Relaxed crystal structures

CuSi2O5 (C2/m), relaxed in r2SCAN+U+rVV10:
{"group": "C2/m", "cell": {"a": 8.877, "b": 5.413, "c": 9.747, "beta": 100.4}, "sites": [["Cu", "4e", 0.25, 0.25, 0], ["Si", "4i", 0.2374, 0, 0.3013], ["Si", "4i", 0.8843, 0, 0.3007], ["O", "4i", 0.2311, 0, 0.1333], ["O", "4i", 0.8237, 0, 0.1328], ["O", "4i", 0.068, 0, 0.3378], ["O", "8j", 0.3236, 0.25, 0.3645]]}

CuAl2Si4O12 (P-1), relaxed in r2SCAN+U+rVV10:
{"group": "P-1", "cell": {"a": 5.164, "b": 5.172, "c": 9.259, "alpha": 85.59, "beta": 100.11, "gamma": 120.39}, "sites": [["Cu", "1a", 0, 0, 0], ["Al", "2i", 0.6534, 0.3472, 0.0001], ["Si", "2i", 0.7481, 1.0001, 0.2961], ["Si", "2i", 0.0909, 0.6593, 0.2969], ["O", "2i", 0.6635, 0.0062, 0.1159], ["O", "2i", 0.0421, 0.6285, 0.1164], ["O", "2i", 0.3635, 0.3345, 0.0965], ["O", "2i", 0.4423, 0.7829, 0.3625], ["O", "2i", 0.8912, 0.332, 0.3611], ["O", "2i", 0.9848, 0.8824, 0.3396]]}

CuAl2Si4O12 (C2), relaxed in r2SCAN+U+rVV10:
{"group": "C2", "cell": {"a": 5.219, "b": 8.828, "c": 9.462, "beta": 103.86}, "sites": [["Cu", "2a", 0, 0.3506, 0], ["Al", "2a", 0, 0.0028, 0], ["Al", "2a", 0, 0.6597, 0], ["Si", "4c", 0.7674, 0.6682, 0.2965], ["Si", "4c", 0.7585, 0.3313, 0.2964], ["O", "4c", 0.7275, 0.0141, 0.0928], ["O", "4c", 0.7109, 0.6663, 0.1166], ["O", "4c", 0.6618, 0.3295, 0.1177], ["O", "4c", 0.5672, 0.2224, 0.3605], ["O", "4c", 0.5612, 0.7782, 0.347], ["O", "4c", 0.2364, 0.0002, 0.3544]]}

CuGa2Si4O12 (C2), relaxed in r2SCAN+U+rVV10:
{"group": "C2", "cell": {"a": 5.293, "b": 8.992, "c": 9.574, "beta": 104.05}, "sites": [["Cu", "2a", 0, 0.3486, 0], ["Ga", "2a", 0, 0.0027, 0], ["Ga", "2a", 0, 0.6597, 0], ["Si", "4c", 0.7702, 0.6708, 0.2964], ["Si", "4c", 0.764, 0.3324, 0.2971], ["O", "4c", 0.7266, 0.0082, 0.0958], ["O", "4c", 0.7084, 0.6736, 0.1185], ["O", "4c", 0.6743, 0.3283, 0.1204], ["O", "4c", 0.5588, 0.2365, 0.3594], ["O", "4c", 0.5545, 0.7663, 0.3499], ["O", "4c", 0.2643, 0.0018, 0.3503]]}

CuGa2Si4O12 (P21), relaxed in r2SCAN+U+rVV10:
{"group": "P2_1", "cell": {"a": 5.247, "b": 18.416, "c": 5.253, "beta": 120.31}, "sites": [["Cu", "2a", 0.9651, 0, 0.8317], ["Ga", "2a", 0.6187, 0, 0.1782], ["Ga", "2a", 0.3111, 0, 0.4856], ["Si", "2a", 0.9652, 0.1487, 0.4914], ["Si", "2a", 0.6245, 0.1484, 0.8312], ["Si", "2a", 0.9654, 0.8517, 0.1727], ["Si", "2a", 0.3062, 0.8514, 0.8329], ["O", "2a", 0.288, 0.0499, 0.1548], ["O", "2a", 0.6424, 0.95, 0.5092], ["O", "2a", 0.9751, 0.0593, 0.4725], ["O", "2a", 0.6058, 0.0591, 0.8417], ["O", "2a", 0.9537, 0.941, 0.1899], ["O", "2a", 0.3228, 0.9408, 0.8208], ["O", "2a", 0.2952, 0.1801, 0.6365], ["O", "2a", 0.7699, 0.1798, 0.1611], ["O", "2a", 0.6369, 0.8197, -0.0155], ["O", "2a", 0.1173, 0.82, 0.5033], ["O", "2a", 0.8185, 0.1708, 0.6852], ["O", "2a", 0.1586, 0.8293, 1.0258]]}

Cu4GeO6 (C2), relaxed in r2SCAN+U+rVV10:
{"group": "C2", "cell": {"a": 8.852, "b": 7.475, "c": 16.637, "beta": 97.87}, "sites": [["Cu", "4c", 0.1554, 0.1638, 0.079], ["Cu", "4c", 0.4062, 0.4142, 0.0772], ["Cu", "4c", 0.4075, 0.9151, 0.0783], ["Cu", "4c", 0.6587, 0.1633, 0.0766], ["Cu", "4c", 0.2123, 0.861, 0.2311], ["Cu", "4c", 0.4311, 0.1535, 0.2356], ["Cu", "4c", 0.4614, 0.6137, 0.2311], ["Cu", "4c", 0.6829, 0.9036, 0.2355], ["Ge", "4c", 0.2197, 0.1136, 0.3755], ["Ge", "4c", 0.4706, 0.8643, 0.3768], ["O", "2a", 0, 0.0555, 0], ["O", "2a", 0, 0.556, 0], ["O", "4c", 0.2476, 0.3064, 0.0008], ["O", "4c", 0.0755, 0.0016, 0.1534], ["O", "4c", 0.3017, 0.2953, 0.1572], ["O", "4c", 0.3266, 0.7535, 0.153], ["O", "4c", 0.5519, 0.0457, 0.1574], ["O", "4c", 0.1003, -0.0257, 0.3084], ["O", "4c", 0.3088, 0.2571, 0.3124], ["O", "4c", 0.3501, 0.725, 0.3096], ["O", "4c", 0.5583, 0.0054, 0.312], ["O", "4c", 0.3597, -0.0103, 0.4356], ["O", "4c", 0.608, 0.7336, 0.4355]]}

CuAl3Si2O9 (Cm), relaxed in r2SCAN+U+rVV10:
{"group": "Cm", "cell": {"a": 5.005, "b": 8.676, "c": 14.967, "beta": 95.95}, "sites": [["Cu", "4b", 0.667, 0.3211, 0], ["Al", "2a", 0.3698, 0, 0.1828], ["Al", "2a", 0.2564, 0, 0.8172], ["Al", "4b", 0.8822, 0.1563, 0.1834], ["Al", "4b", 0.7685, 0.1563, 0.8166], ["Si", "4b", 0.0991, 0.3329, 0.371], ["Si", "4b", 0.8691, 0.3329, 0.6289], ["O", "4b", 0.7007, 0.3253, 0.1253], ["O", "4b", 0.6231, 0.3253, 0.8747], ["O", "2a", 0.6791, 0, 0.1285], ["O", "2a", 0.5994, 0, 0.8714], ["O", "2a", 0.0718, 0, 0.2468], ["O", "2a", 0.9189, 0, 0.7532], ["O", "4b", 0.0665, 0.3304, 0.2598], ["O", "4b", 0.9054, 0.3303, 0.7401], ["O", "2a", 0.5241, 0, 0.4061], ["O", "2a", 0.2713, 0, 0.5939], ["O", "4b", 0.9032, 0.2071, 0.4075], ["O", "4b", 0.6518, 0.206, 0.5926]]}

Cu4Al5Si4O18 (Pm), relaxed in r2SCAN+U+rVV10:
{"group": "Pm", "cell": {"a": 5.028, "b": 8.821, "c": 14.996, "beta": 95.82}, "sites": [["Cu", "1a", 0, 0, 0], ["Cu", "1a", 0.2819, 0, 0.8186], ["Cu", "1b", 0.3924, 0.5, 0.6444], ["Cu", "1b", 0.784, 0.5, 0.8258], ["Cu", "2c", 0.3055, 0.319, 0.8222], ["Cu", "2c", 0.8054, 0.181, 0.8222], ["Al", "1a", 0.899, 0, 0.6351], ["Al", "1b", 0.5123, 0.5, 0.0093], ["Al", "2c", 0.0322, 0.3409, 0.0102], ["Al", "2c", 0.4185, 0.1591, 0.6342], ["Al", "2c", 0.5254, 0.1601, 0.006], ["Al", "2c", 0.9142, 0.3399, 0.6384], ["Si", "2c", 0.03, 0.1657, 0.4492], ["Si", "2c", 0.2579, 0.1685, 0.1909], ["Si", "2c", 0.5348, 0.3315, 0.4534], ["Si", "2c", 0.7556, 0.3343, 0.1952], ["O", "1a", 0.1898, 0, 0.2209], ["O", "1a", 0.2476, 0, 0.6933], ["O", "1a", 0.3358, 0, 0.9424], ["O", "1a", 0.5626, 0, 0.5743], ["O", "1a", 0.6928, 0, 0.0673], ["O", "1a", 0.9437, 0, 0.4127], ["O", "1b", 0.0446, 0.5, 0.5771], ["O", "1b", 0.2126, 0.5, 0.0702], ["O", "1b", 0.447, 0.5, 0.4236], ["O", "1b", 0.6927, 0.5, 0.2318], ["O", "1b", 0.763, 0.5, 0.702], ["O", "1b", 0.8256, 0.5, 0.951], ["O", "2c", 0.055, 0.2861, 0.2294], ["O", "2c", 0.0606, 0.1627, 0.5607], ["O", "2c", 0.2324, 0.1846, 0.0812], ["O", "2c", 0.2541, 0.3061, 0.6981], ["O", "2c", 0.3103, 0.2123, 0.4151], ["O", "2c", 0.3442, 0.3302, 0.9477], ["O", "2c", 0.556, 0.2122, 0.2307], ["O", "2c", 0.5758, 0.3153, 0.5631], ["O", "2c", 0.7189, 0.3374, 0.0837], ["O", "2c", 0.7683, 0.1698, 0.6967], ["O", "2c", 0.8105, 0.2892, 0.4138], ["O", "2c", 0.8291, 0.1938, 0.9462]]}

CuGa2Ge4O12 (C2), relaxed in r2SCAN+U+rVV10:
{"group": "C2", "cell": {"a": 5.408, "b": 9.068, "c": 9.649, "beta": 103.83}, "sites": [["Cu", "2a", 0, 0.3488, 0], ["Ga", "2a", 0, 0.0025, 0], ["Ga", "2a", 0, 0.6583, 0], ["Ge", "4c", 0.7623, 0.6723, 0.3055], ["Ge", "4c", 0.7572, 0.3325, 0.3068], ["O", "4c", 0.7251, 0.0076, 0.0909], ["O", "4c", 0.7032, 0.6739, 0.1159], ["O", "4c", 0.669, 0.3269, 0.1182], ["O", "4c", 0.5883, 0.1978, 0.3734], ["O", "4c", 0.5851, 0.8082, 0.3647], ["O", "4c", 0.18, 0.0032, 0.3655]]}

Cu17Al16Si4O42 (Cm), relaxed in r2SCAN+U+rVV10:
{"group": "Cm", "cell": {"a": 4.965, "b": 8.625, "c": 37.59, "beta": 92.34}, "sites": [["Cu", "2a", 0.6667, 0, 0], ["Cu", "4b", 0.6667, 0.3333, 0], ["Cu", "2a", 0.0468, 0, 0.1502], ["Cu", "4b", 0.0465, 0.3334, 0.1501], ["Cu", "2a", 0.954, 0, 0.8498], ["Cu", "4b", 0.9537, 0.3334, 0.8499], ["Cu", "2a", 0.7574, 0, 0.3004], ["Cu", "4b", 0.7602, 0.3215, 0.3002], ["Cu", "2a", 0.5718, 0, 0.6996], ["Cu", "4b", 0.5748, 0.3214, 0.6998], ["Cu", "2a", 0.4476, 0, 0.3744], ["Cu", "2a", 0.2164, 0, 0.6257], ["Al", "2a", 0.3566, 0, 0.0751], ["Al", "4b", 0.3566, 0.3333, 0.0751], ["Al", "2a", 0.3103, 0, 0.9249], ["Al", "4b", 0.3103, 0.3333, 0.9249], ["Al", "2a", 0.4031, 0, 0.2253], ["Al", "4b", 0.4029, 0.3334, 0.2252], ["Al", "2a", 0.2639, 0, 0.7747], ["Al", "4b", 0.2639, 0.3334, 0.7748], ["Al", "4b", 0.9646, 0.1614, 0.3751], ["Al", "4b", 0.733, 0.1614, 0.6249], ["Si", "4b", 0.1641, 0.3311, 0.4486], ["Si", "4b", 0.8872, 0.331, 0.5514], ["O", "2a", 0.6821, 0, 0.0497], ["O", "4b", 0.6821, 0.3333, 0.0497], ["O", "2a", 0.6514, 0, 0.9503], ["O", "4b", 0.6514, 0.3333, 0.9503], ["O", "2a", 0.0312, 0, 0.1005], ["O", "4b", 0.0312, 0.3333, 0.1005], ["O", "2a", 0.9691, 0, 0.8995], ["O", "4b", 0.9691, 0.3333, 0.8995], ["O", "2a", 0.062, 0, 0.1998], ["O", "4b", 0.0617, 0.3334, 0.1998], ["O", "2a", 0.9386, 0, 0.8002], ["O", "4b", 0.9384, 0.3334, 0.8002], ["O", "2a", 0.7439, 0, 0.2506], ["O", "4b", 0.7442, 0.3332, 0.2506], ["O", "2a", 0.5891, 0, 0.7494], ["O", "4b", 0.5895, 0.3332, 0.7494], ["O", "2a", 0.7858, 0, 0.3492], ["O", "4b", 0.774, 0.3146, 0.3488], ["O", "2a", 0.5701, 0, 0.6508], ["O", "4b", 0.5585, 0.3145, 0.6512], ["O", "2a", 0.1219, 0, 0.3995], ["O", "2a", 0.8752, 0, 0.6005], ["O", "4b", 0.1559, 0.3191, 0.4047], ["O", "4b", 0.9062, 0.3189, 0.5953], ["O", "2a", 0.5718, 0, 0.4608], ["O", "2a", 0.2875, 0, 0.5392], ["O", "4b", 0.9637, 0.2038, 0.4638], ["O", "4b", 0.6783, 0.203, 0.5362]]}

Cu15Al16Si4O40 (Cm), relaxed in r2SCAN+U+rVV10:
{"group": "Cm", "cell": {"a": 5.001, "b": 8.535, "c": 37.517, "beta": 92.34}, "sites": [["Cu", "2a", 0.6667, 0, 0], ["Cu", "4b", 0.6668, 0.3333, 0], ["Cu", "2a", 0.0436, 0, 0.1505], ["Cu", "4b", 0.0458, 0.3338, 0.1505], ["Cu", "2a", 0.9515, 0, 0.8495], ["Cu", "4b", 0.9537, 0.3338, 0.8495], ["Cu", "2a", 0.7676, 0, 0.3047], ["Cu", "4b", 0.7427, 0.3355, 0.2996], ["Cu", "2a", 0.5807, 0, 0.6953], ["Cu", "4b", 0.5595, 0.3355, 0.7004], ["Al", "2a", 0.3559, 0, 0.0753], ["Al", "4b", 0.3559, 0.3333, 0.0753], ["Al", "2a", 0.3098, 0, 0.9247], ["Al", "4b", 0.3098, 0.3333, 0.9247], ["Al", "2a", 0.404, 0, 0.2258], ["Al", "4b", 0.4012, 0.3342, 0.2258], ["Al", "2a", 0.2658, 0, 0.7742], ["Al", "4b", 0.2629, 0.3342, 0.7742], ["Al", "4b", 0.9222, 0.1858, 0.3706], ["Al", "4b", 0.6959, 0.1858, 0.6294], ["Si", "4b", 0.1312, 0.3244, 0.4469], ["Si", "4b", 0.8577, 0.3242, 0.5531], ["O", "2a", 0.6816, 0, 0.0498], ["O", "4b", 0.6816, 0.3333, 0.0498], ["O", "2a", 0.6511, 0, 0.9502], ["O", "4b", 0.6511, 0.3333, 0.9502], ["O", "2a", 0.0302, 0, 0.1007], ["O", "4b", 0.0302, 0.3333, 0.1008], ["O", "2a", 0.9685, 0, 0.8993], ["O", "4b", 0.9686, 0.3333, 0.8992], ["O", "2a", 0.0586, 0, 0.2002], ["O", "4b", 0.0618, 0.3341, 0.2003], ["O", "2a", 0.936, 0, 0.7998], ["O", "4b", 0.9392, 0.3341, 0.7997], ["O", "2a", 0.7435, 0, 0.2527], ["O", "4b", 0.7435, 0.334, 0.2506], ["O", "2a", 0.5887, 0, 0.7473], ["O", "4b", 0.5901, 0.334, 0.7494], ["O", "2a", 0.8024, 0, 0.3556], ["O", "4b", 0.7283, 0.3242, 0.3467], ["O", "2a", 0.5849, 0, 0.6443], ["O", "4b", 0.5166, 0.3242, 0.6533], ["O", "4b", 0.1466, 0.288, 0.4044], ["O", "4b", 0.8996, 0.2874, 0.5955], ["O", "2a", 0.5285, 0, 0.4541], ["O", "2a", 0.2515, 0, 0.546], ["O", "4b", 0.9287, 0.2008, 0.4641], ["O", "4b", 0.6452, 0.2002, 0.5359]]}

Cu16Al16Si4O41 (P1), relaxed in r2SCAN+U+rVV10:
{"group": "P1", "cell": {"a": 4.963, "b": 4.964, "c": 37.472, "alpha": 88.53, "beta": 92.46, "gamma": 119.77}, "sites": [["Cu", "1a", 0.667, 0.667, 0], ["Cu", "1a", 0.3337, 0.0003, 0], ["Cu", "1a", 0.0003, 0.3337, 0], ["Cu", "1a", 0.0459, 0.9937, 0.1507], ["Cu", "1a", 0.7121, 0.3268, 0.1507], ["Cu", "1a", 0.379, 0.6599, 0.1507], ["Cu", "1a", 0.9529, 0.0051, 0.8494], ["Cu", "1a", 0.6212, 0.3411, 0.8493], ["Cu", "1a", 0.2889, 0.6734, 0.8493], ["Cu", "1a", 0.7561, 0.6516, 0.3015], ["Cu", "1a", 0.4373, 0.9766, 0.3012], ["Cu", "1a", 0.0807, 0.3329, 0.3012], ["Cu", "1a", 0.4458, 0.3156, 0.3757], ["Cu", "1a", 0.5819, 0.6875, 0.695], ["Cu", "1a", 0.2244, 0.9988, 0.7001], ["Cu", "1a", 0.8951, 0.3283, 0.7001], ["Al", "1a", 0.3563, 0.3302, 0.0753], ["Al", "1a", 0.023, 0.6636, 0.0753], ["Al", "1a", 0.6897, 0.9969, 0.0753], ["Al", "1a", 0.3107, 0.3368, 0.9247], ["Al", "1a", 0.9773, 0.6701, 0.9247], ["Al", "1a", 0.644, 0.0034, 0.9247], ["Al", "1a", 0.4021, 0.3238, 0.2261], ["Al", "1a", 0.0685, 0.6571, 0.2259], ["Al", "1a", 0.7353, 0.9902, 0.2259], ["Al", "1a", 0.2669, 0.3452, 0.774], ["Al", "1a", 0.93, 0.6767, 0.774], ["Al", "1a", 0.5984, 0.0083, 0.774], ["Al", "1a", 0.8016, -0.0057, 0.3763], ["Al", "1a", 0.1245, 0.6712, 0.3763], ["Al", "1a", 0.5087, 1.0077, 0.6291], ["Al", "1a", 0.8792, 0.6373, 0.6291], ["Si", "1a", 0.8317, 0.3357, 0.4502], ["Si", "1a", 0.493, 0.6757, 0.4501], ["Si", "1a", 0.5313, 0.3363, 0.5528], ["Si", "1a", 0.1815, 0.6873, 0.5527], ["O", "1a", 0.682, 0.6647, 0.0498], ["O", "1a", 0.3486, 0.998, 0.0498], ["O", "1a", 0.0153, 0.3314, 0.0498], ["O", "1a", 0.6517, 0.669, 0.9502], ["O", "1a", 0.3184, 0.0024, 0.9502], ["O", "1a", 0.9851, 0.3357, 0.9502], ["O", "1a", 0.0307, 0.9958, 0.1008], ["O", "1a", 0.6973, 0.3291, 0.1008], ["O", "1a", 0.364, 0.6624, 0.1008], ["O", "1a", 0.9696, 0.0045, 0.8992], ["O", "1a", 0.6362, 0.3378, 0.8992], ["O", "1a", 0.3029, 0.6712, 0.8992], ["O", "1a", 0.0611, 0.9916, 0.2005], ["O", "1a", 0.7274, 0.3248, 0.2005], ["O", "1a", 0.3942, 0.658, 0.2005], ["O", "1a", 0.9373, 0.0067, 0.7996], ["O", "1a", 0.6063, 0.344, 0.7995], ["O", "1a", 0.2746, 0.6757, 0.7995], ["O", "1a", 0.7428, 0.6557, 0.2515], ["O", "1a", 0.41, 0.9893, 0.2515], ["O", "1a", 0.0764, 0.3229, 0.2515], ["O", "1a", 0.5898, 0.6774, 0.747], ["O", "1a", 0.2574, 0.0122, 0.7492], ["O", "1a", 0.9253, 0.3442, 0.7492], ["O", "1a", 0.7837, 0.6624, 0.3504], ["O", "1a", 0.4574, 0.9654, 0.3499], ["O", "1a", 0.0864, 0.3362, 0.3499], ["O", "1a", 0.1203, 0.9814, 0.4009], ["O", "1a", 0.8368, 0.3332, 0.4062], ["O", "1a", 0.4733, 0.6955, 0.4061], ["O", "1a", 0.568, 0.4074, 0.4622], ["O", "1a", 0.7586, 0.0026, 0.4655], ["O", "1a", 0.165, 0.595, 0.4658], ["O", "1a", 0.5847, 0.7079, 0.6442], ["O", "1a", 0.192, 0.9597, 0.653], ["O", "1a", 0.8396, 0.3122, 0.653], ["O", "1a", 0.6089, 0.3267, 0.5954], ["O", "1a", 0.1864, 0.7496, 0.5953], ["O", "1a", 0.2516, 0.4094, 0.5458], ["O", "1a", 0.4424, 1.0072, 0.5355], ["O", "1a", 0.8452, 0.6033, 0.5355]]}

CuAl3Si2O9 (Cm), relaxed in rev-vdW-DF2:
{"group": "Cm", "cell": {"a": 5.052, "b": 8.754, "c": 15.113, "beta": 96}, "sites": [["Cu", "4b", 0.667, 0.3216, 0], ["Al", "2a", 0.3706, 0, 0.1816], ["Al", "2a", 0.2572, 0, 0.8184], ["Al", "4b", 0.8831, 0.1561, 0.1824], ["Al", "4b", 0.7694, 0.1561, 0.8176], ["Si", "4b", 0.0994, 0.3327, 0.3696], ["Si", "4b", 0.8686, 0.3327, 0.6304], ["O", "4b", 0.7016, 0.3251, 0.1243], ["O", "4b", 0.6242, 0.3251, 0.8757], ["O", "2a", 0.6797, 0, 0.1281], ["O", "2a", 0.5998, 0, 0.8718], ["O", "2a", 0.0735, 0, 0.2455], ["O", "2a", 0.9204, 0, 0.7546], ["O", "4b", 0.0669, 0.3299, 0.2585], ["O", "4b", 0.9055, 0.3298, 0.7414], ["O", "2a", 0.5254, 0, 0.4046], ["O", "2a", 0.272, 0, 0.5953], ["O", "4b", 0.9031, 0.2075, 0.4063], ["O", "4b", 0.6504, 0.2066, 0.5938]]}

Cu16Al16Si4O41 (Cm), relaxed in r2SCAN+U+rVV10:
{"group": "Cm", "cell": {"a": 4.974, "b": 8.622, "c": 37.731, "beta": 92.25}, "sites": [["Cu", "2a", 0.6667, 0, 0], ["Cu", "4b", 0.6667, 0.3333, 0], ["Cu", "2a", 0.0448, 0, 0.1496], ["Cu", "4b", 0.0445, 0.3334, 0.1495], ["Cu", "2a", 0.9556, 0, 0.8505], ["Cu", "4b", 0.9556, 0.3333, 0.8504], ["Cu", "2a", 0.7535, 0, 0.2992], ["Cu", "4b", 0.7564, 0.3228, 0.2991], ["Cu", "2a", 0.5774, 0, 0.7009], ["Cu", "4b", 0.5781, 0.3331, 0.7009], ["Cu", "2a", 0.4421, 0, 0.3733], ["Al", "2a", 0.3556, 0, 0.0748], ["Al", "4b", 0.3556, 0.3333, 0.0748], ["Al", "2a", 0.3112, 0, 0.9252], ["Al", "4b", 0.3111, 0.3333, 0.9252], ["Al", "2a", 0.4002, 0, 0.2244], ["Al", "4b", 0.4, 0.3334, 0.2243], ["Al", "2a", 0.2666, 0, 0.7757], ["Al", "4b", 0.2667, 0.3334, 0.7757], ["Al", "4b", 0.9575, 0.1615, 0.3738], ["Al", "4b", 0.8915, 0.3334, 0.6338], ["Si", "4b", 0.1523, 0.3313, 0.447], ["Si", "4b", 0.8665, 0.3336, 0.547], ["O", "2a", 0.6815, 0, 0.0495], ["O", "4b", 0.6814, 0.3333, 0.0495], ["O", "2a", 0.652, 0, 0.9505], ["O", "4b", 0.652, 0.3333, 0.9505], ["O", "2a", 0.0298, 0, 0.1001], ["O", "4b", 0.0298, 0.3333, 0.1001], ["O", "2a", 0.9703, 0, 0.8999], ["O", "4b", 0.9703, 0.3333, 0.8999], ["O", "2a", 0.0594, 0, 0.199], ["O", "4b", 0.0592, 0.3334, 0.199], ["O", "2a", 0.9409, 0, 0.8011], ["O", "4b", 0.9409, 0.3333, 0.8009], ["O", "2a", 0.7407, 0, 0.2496], ["O", "4b", 0.741, 0.3332, 0.2496], ["O", "2a", 0.5935, 0, 0.7504], ["O", "4b", 0.592, 0.3338, 0.7504], ["O", "2a", 0.7798, 0, 0.3478], ["O", "4b", 0.7698, 0.3168, 0.3476], ["O", "2a", 0.54, 0, 0.6526], ["O", "4b", 0.5754, 0.3215, 0.6526], ["O", "2a", 0.1149, 0, 0.398], ["O", "4b", 0.1448, 0.3207, 0.4027], ["O", "4b", 0.8791, 0.3333, 0.5894], ["O", "2a", 0.5556, 0, 0.4583], ["O", "2a", 0.2671, 0, 0.5319], ["O", "4b", 0.9539, 0.2011, 0.4609], ["O", "4b", 0.6604, 0.2019, 0.5319]]}
